Relaxed point defects in MgCd2ZnSe4 (I-4)

Each is one defect in a periodic cell, named by the atoms that it adds and removes. Nearby atoms may have rearranged, and its site needn't be the most stable one. Unless it was free, the lattice is the bulk crystal's, which may come from another functional.

Na in place of one Zn atom (Cd12Mg6NaSe24Zn5, charge +1), relaxed in r2SCAN+rVV10:
48
Lattice="2.973 -8.9191 -5.9215 2.973 8.9191 -5.9215 8.9191 -2.973 5.9215" pbc="T T T"
Cd 5.385 -2.511 -9.262
Zn 8.88 -0.175 -8.716
Se 10.34 -1.575 -7.354
Se 7.593 1.416 -7.414
Se 4.431 4.516 -7.366
Se 4.301 -1.384 -7.268
Mg 2.951 -3.037 -5.856
Cd 11.965 -0.068 -5.91
Mg 9.103 -3.164 -5.824
Cd 5.956 0.136 -5.849
Cd 5.945 -6.161 -5.723
Se 7.363 -1.737 -4.579
Se 4.558 -4.37 -4.398
Se 4.446 1.647 -4.432
Se 10.529 1.63 -4.415
Se 7.494 4.365 -4.42
Se 4.58 7.399 -4.402
Se 13.396 -1.668 -4.347
Se 7.362 -7.737 -4.198
Se 10.58 -4.406 -4.21
Na 4.807 4.338 -3.854
Cd 9.155 -0.293 -3.437
Cd 2.953 0.038 -3.073
Zn 6.001 -2.995 -2.966
Cd 3.014 -5.955 -2.93
Cd 8.925 -6.028 -2.92
Zn 11.936 2.948 -2.852
Zn 11.926 -2.921 -2.842
Se 4.716 -1.382 -1.659
Se 10.572 -7.527 -1.492
Se 7.335 -4.443 -1.549
Se 10.398 -1.54 -1.542
Se 1.401 1.504 -1.497
Se 6.773 2.062 -1.458
Se 10.527 4.388 -1.475
Se 5.086 3.759 -1.16
Cd 3.33 -2.953 -0.16
Mg 11.89 -0.107 -0.131
Mg 5.968 -5.926 0
Cd 8.868 -3.045 0.045
Mg 0.069 -0.049 0.009
Mg 5.928 0.094 0.046
Cd 8.828 2.958 -0.035
Se 10.371 1.317 1.446
Se 10.331 -4.632 1.548
Se 7.536 -1.293 1.482
Cd 6.031 -2.965 2.892
Zn 8.966 -0.017 2.995

Na in place of one Zn atom (Cd12Mg6NaSe24Zn5, charge +3), relaxed in r2SCAN+rVV10:
48
Lattice="2.973 -8.9191 -5.9215 2.973 8.9191 -5.9215 8.9191 -2.973 5.9215" pbc="T T T"
Cd 5.705 -2.805 -9.183
Cd 5.936 2.893 -8.909
Zn 8.885 -0.226 -8.745
Se 7.439 1.237 -7.462
Se 4.385 4.472 -7.464
Se 10.304 -1.693 -7.431
Se 4.378 -1.606 -7.335
Mg 9.086 2.473 -6.109
Cd 11.905 -0.266 -5.864
Mg 3.038 8.807 -5.899
Cd 5.875 -6.012 -5.778
Mg 8.938 -3.15 -5.838
Cd 5.79 0.007 -5.822
Se 7.313 -1.72 -4.474
Se 4.384 1.659 -4.472
Se 10.52 1.47 -4.352
Se 4.652 7.357 -4.439
Se 4.479 -4.343 -4.328
Se 13.379 -1.798 -4.33
Se 7.235 -7.589 -4.165
Se 10.39 -4.276 -4.103
Na 6.196 3.527 -3.845
Cd 9.168 -0.432 -3.272
Cd 9.146 -6.266 -3.068
Cd 2.779 0.182 -3.098
Zn 5.772 -2.828 -2.965
Zn 11.888 2.942 -2.896
Zn 12.007 -3.034 -2.751
Se 4.572 -1.175 -1.706
Se 10.548 -1.573 -1.45
Se 10.485 4.355 -1.487
Se 1.301 1.565 -1.442
Se 6.709 2.204 -1.363
Se 10.49 -7.566 -1.32
Se 4.944 3.874 -1.315
Se 6.914 -4.142 -1.134
Cd 3.054 -2.797 -0.41
Mg 11.857 0.063 -0.025
Mg 11.824 -5.965 0.122
Mg 5.772 0.192 0.058
Cd 8.755 3.141 0.1
Cd 8.933 -2.825 0.157
Se 5.294 -4.096 0.669
Se 10.238 1.393 1.446
Se 10.243 -4.583 1.549
Se 7.52 -1.053 1.467
Cd 6.287 -2.785 2.965
Zn 8.947 0.105 3.08

Na in place of one Zn atom (Cd12Mg6NaSe24Zn5, charge +2, atomic moments summing to 0.7 μB), relaxed in r2SCAN+rVV10:
48
Lattice="2.973 -8.9191 -5.9215 2.973 8.9191 -5.9215 8.9191 -2.973 5.9215" pbc="T T T"
Cd 5.392 -2.549 -9.239
Cd 5.977 2.949 -8.856
Zn 8.902 -0.185 -8.744
Se 10.335 -1.574 -7.353
Se 7.585 1.382 -7.442
Se 4.404 4.483 -7.369
Se 4.316 -1.414 -7.246
Mg 2.944 -3.057 -5.852
Cd 11.964 -0.085 -5.886
Cd 5.964 0.114 -5.85
Mg 9.099 -3.145 -5.803
Cd 5.906 -6.178 -5.729
Se 7.601 4.485 -4.571
Se 7.373 -1.723 -4.54
Se 4.547 -4.386 -4.388
Se 10.523 1.607 -4.384
Se 4.516 1.663 -4.401
Se 4.56 7.405 -4.4
Se 13.381 -1.688 -4.328
Se 7.37 -7.737 -4.228
Se 10.557 -4.412 -4.189
Na 4.917 4.368 -3.837
Cd 9.189 -0.329 -3.374
Cd 2.951 0.057 -3.094
Zn 5.995 -3.019 -2.977
Cd 8.922 -6.054 -2.912
Zn 11.939 -2.964 -2.82
Zn 11.923 2.95 -2.849
Se 4.721 -1.386 -1.679
Se 10.555 -7.544 -1.478
Se 7.335 -4.443 -1.543
Se 10.436 -1.577 -1.493
Se 1.386 1.497 -1.518
Se 6.751 2.158 -1.499
Se 10.518 4.396 -1.479
Se 5.04 3.806 -1.137
Cd 3.187 -2.868 -0.236
Mg 11.886 -0.109 -0.07
Mg 6.002 -6.018 -0.044
Mg 0.052 -0.036 0.008
Mg 5.936 0.117 -0.002
Cd 8.819 2.986 -0.033
Cd 8.873 -3.061 0.06
Se 10.337 1.327 1.438
Se 7.535 -1.275 1.451
Se 10.334 -4.642 1.564
Cd 6.063 -2.914 2.925
Zn 8.951 -0.009 2.992

Na in place of one Zn atom (Cd32Mg16NaSe64Zn15, charge -1), relaxed in r2SCAN+rVV10:
128
Lattice="0 -11.8922 -11.8431 -11.8922 0 -11.8431 11.8922 0 -11.8431" pbc="T T T"
Cd -0.005 -8.913 -32.54
Se 1.613 -10.457 -31.127
Cd 5.936 -11.882 -29.592
Se -1.589 -10.388 -28.226
Se 1.581 -7.443 -28.225
Se 4.49 -10.277 -28.096
Na -0.001 -8.92 -26.651
Zn 5.926 -8.919 -26.653
Cd -8.911 -11.887 -26.642
Zn -5.925 -8.909 -26.649
Cd -2.967 -5.93 -26.612
Se 7.303 -10.357 -25.21
Se -4.583 -10.347 -25.193
Se 4.583 -7.487 -25.191
Se 1.368 -4.412 -25.198
Se 1.472 -10.484 -25.058
Se -1.467 -7.348 -25.058
Mg -5.939 -11.885 -23.696
Cd -2.987 -8.891 -23.652
Cd 8.912 -8.923 -23.682
Cd -2.975 -2.985 -23.689
Cd 2.97 -2.973 -23.686
Cd 2.996 -8.948 -23.646
Mg -0.02 -5.903 -23.643
Se -7.475 -10.531 -22.178
Se -1.535 -10.536 -22.164
Se 10.364 -10.525 -22.169
Se 1.543 -7.296 -22.165
Se 7.473 -7.301 -22.175
Se 4.42 -4.579 -22.166
Se 1.533 -1.354 -22.175
Se 4.445 -10.551 -22.133
Se -4.442 -7.288 -22.14
Se -1.539 -4.545 -22.126
Zn -8.926 -11.879 -20.73
Zn -2.968 -11.887 -20.727
Cd -5.937 -8.931 -20.726
Cd 0.004 -8.915 -20.743
Cd 5.936 -8.9 -20.722
Zn -2.983 -5.933 -20.717
Zn 2.971 -5.943 -20.726
Cd 0.014 -2.959 -20.709
Cd 5.945 -2.967 -20.714
Se -4.333 -10.459 -19.277
Se 1.612 -10.451 -19.286
Se 7.521 -10.466 -19.327
Se -7.526 -7.366 -19.332
Se -1.609 -7.382 -19.288
Se 4.334 -7.37 -19.274
Se 10.272 -7.369 -19.283
Se -4.348 -4.505 -19.272
Se 1.617 -4.504 -19.276
Se 7.558 -4.506 -19.284
Se -1.635 -1.457 -19.318
Se 4.33 -1.429 -19.286
Mg -8.884 -8.886 -17.815
Mg -2.973 -8.913 -17.771
Mg 2.976 -8.919 -17.768
Mg 8.876 -8.939 -17.813
Cd -5.964 -5.942 -17.753
Cd -0.007 -5.938 -17.761
Mg -8.917 -2.984 -17.764
Mg -2.982 -2.965 -17.771
Mg 2.966 -2.958 -17.763
Mg 8.923 -2.978 -17.761
Cd -5.94 0 -17.758
Cd -0.04 -0.008 -17.787
Cd 5.955 -5.945 -17.744
Se 4.496 -4.327 -16.252
Se 10.453 -4.334 -16.254
Se 1.435 -1.599 -16.262
Se 7.392 -1.607 -16.253
Se -1.445 -10.281 -16.248
Se 4.509 -10.274 -16.245
Se -4.507 -7.557 -16.249
Se 1.445 -7.55 -16.248
Se 7.402 -7.547 -16.247
Se -7.379 -4.32 -16.239
Se -1.452 -4.33 -16.248
Se -4.526 -1.633 -16.248
Zn -0.001 -8.915 -14.81
Cd -8.908 -5.948 -14.808
Cd -2.982 -5.942 -14.801
Cd 2.97 -5.933 -14.792
Zn -11.884 -2.987 -14.808
Zn -5.952 -2.975 -14.802
Zn 5.944 -2.967 -14.815
Zn -0.009 -2.946 -14.813
Cd -3.001 0 -14.826
Cd 2.967 -0.003 -14.78
Cd 8.919 -0.004 -14.793
Se 1.363 -10.351 -13.364
Se -1.366 -7.48 -13.365
Se 4.586 -7.474 -13.366
Se -4.588 -4.408 -13.358
Se 1.353 -4.396 -13.368
Se 7.288 -4.389 -13.37
Se -7.306 -1.531 -13.358
Se -1.371 -1.521 -13.365
Se 4.599 -1.545 -13.374
Se 10.534 -1.54 -13.365
Mg -5.952 -5.947 -11.851
Mg 0.001 -5.939 -11.851
Mg 5.956 -5.937 -11.854
Cd 2.975 -2.952 -11.851
Mg 5.936 -0.005 -11.855
Mg -0.004 -11.889 -11.849
Cd 2.977 -8.907 -11.838
Cd -2.97 -2.959 -11.849
Mg 0.021 -0.038 -11.808
Se 1.522 -7.306 -10.328
Se -1.537 -4.582 -10.335
Se 4.421 -4.57 -10.348
Se -4.418 -1.358 -10.322
Se 1.536 -1.395 -10.286
Se 7.465 -1.372 -10.344
Zn -2.971 -5.946 -8.887
Zn 2.981 -5.932 -8.907
Cd -0.016 -2.98 -8.867
Cd 5.943 -2.973 -8.878
Zn 2.979 -0.012 -8.872
Zn 8.904 -0.007 -8.906
Se 1.627 -4.486 -7.473
Se -1.617 -1.435 -7.431
Se 4.34 -1.446 -7.427
Cd 0.029 -5.927 -5.937
Cd 0.007 0 -5.918
Se 1.452 -1.608 -4.402
